Relaxed crystal structures

ZrI2 (C2/m), relaxed in r2SCAN+D3:
{"group": "C2/m", "cell": {"a": 19.758, "b": 3.825, "c": 10.092, "beta": 131.61}, "sites": [["Zr", "2a", 0, 0, 0], ["Zr", "4i", 0.6352, 0, 0.9887], ["I", "4i", 0.6455, 0, 0.2797], ["I", "4i", 0.9875, 0, 0.2876], ["I", "4i", 0.2914, 0, 0.2098]]}

ZrI2 (C2/m), relaxed in r2SCAN+D3:
{"group": "C2/m", "cell": {"a": 33.497, "b": 3.801, "c": 15.547, "beta": 151.05}, "sites": [["Zr", "2a", 0, 0, 0], ["Zr", "4i", 0.5771, 0, 0.9875], ["Zr", "4i", 0.2145, 0, 0.0062], ["I", "4i", 0.6438, 0, 0.2796], ["I", "4i", 0.0531, 0, 0.2895], ["I", "4i", 0.2159, 0, 0.2104], ["I", "4i", 0.8508, 0, 0.2906], ["I", "4i", 0.4234, 0, 0.2165]]}

ZrI2 (P-1), relaxed in r2SCAN+D3:
{"group": "P-1", "cell": {"a": 10.382, "b": 7.775, "c": 9.958, "alpha": 86.23, "beta": 130.26, "gamma": 81.2}, "sites": [["Zr", "2i", 0.0117, 0.1989, -0.0099], ["Zr", "2i", 0.2909, 0.9703, 0.9941], ["Zr", "2i", 0.3069, 0.3592, 0.9856], ["I", "2i", 0.3033, 0.9091, 0.293], ["I", "2i", 0.253, 0.4255, 0.2292], ["I", "2i", 0.0085, 0.258, 0.6904], ["I", "2i", 0.065, 0.7375, 0.7656], ["I", "2i", 0.6164, 0.0724, 0.2501], ["I", "2i", 0.5694, 0.5962, 0.209]]}

ZrI2 (P31m), relaxed in r2SCAN+D3:
{"group": "P31m", "cell": {"a": 6.887, "c": 7.246}, "sites": [["Zr", "3c", 0.2637, 0, 0], ["I", "1a", 0, 0, 0.3012], ["I", "2b", "1/3", "2/3", 0.2295], ["I", "3c", 0.6493, 0, 0.7412]]}

ZrI2 (Cm), relaxed in r2SCAN+D3:
{"group": "Cm", "cell": {"a": 6.869, "b": 19.478, "c": 7.459, "beta": 87.96}, "sites": [["Zr", "2a", 0, 0, 0], ["Zr", "4b", 0.0003, 0.1815, -0.0105], ["Zr", "4b", 0.3697, 0.0925, -0.0121], ["I", "4b", 0.0932, 0.0975, 0.2871], ["I", "2a", 0.601, 0, 0.2242], ["I", "4b", 0.1095, 0.3018, 0.2078], ["I", "2a", 0.2842, 0, 0.6973], ["I", "4b", 0.7736, 0.0953, 0.7643], ["I", "4b", 0.3119, 0.2036, 0.7298]]}

ZrI2 (C2/m), relaxed in r2SCAN+D3:
{"group": "C2/m", "cell": {"a": 13.259, "b": 7.938, "c": 7.632, "beta": 95.22}, "sites": [["Zr", "4g", 0, 0.193, 0], ["Zr", "4i", 0.2139, 0, 0.012], ["I", "4i", 0.0892, 0, 0.3001], ["I", "8j", 0.1565, 0.2583, 0.7489], ["I", "4i", 0.5993, 0, 0.2012]]}

ZrI2 (P-3m1), relaxed in r2SCAN+D3:
{"group": "P-3m1", "cell": {"a": 3.772, "c": 7.589}, "sites": [["Zr", "1a", 0, 0, 0], ["I", "2d", "1/3", "2/3", 0.2624]]}

ZrI2 (P-1), relaxed in r2SCAN+D3:
{"group": "P-1", "cell": {"a": 10.119, "b": 6.844, "c": 7.457, "alpha": 87.99, "beta": 88.7, "gamma": 72.29}, "sites": [["Zr", "1a", 0, 0, 0], ["Zr", "2i", 0.406, 0.8577, 0.0084], ["Zr", "2i", 0.22, 0.307, 0.0009], ["I", "2i", 0.1953, 0.0326, 0.2867], ["I", "2i", 0.7908, 0.2835, 0.219], ["I", "2i", 0.0063, 0.6438, 0.2441], ["I", "2i", 0.598, 0.861, 0.2934], ["I", "2i", 0.4012, 0.4562, 0.2281]]}
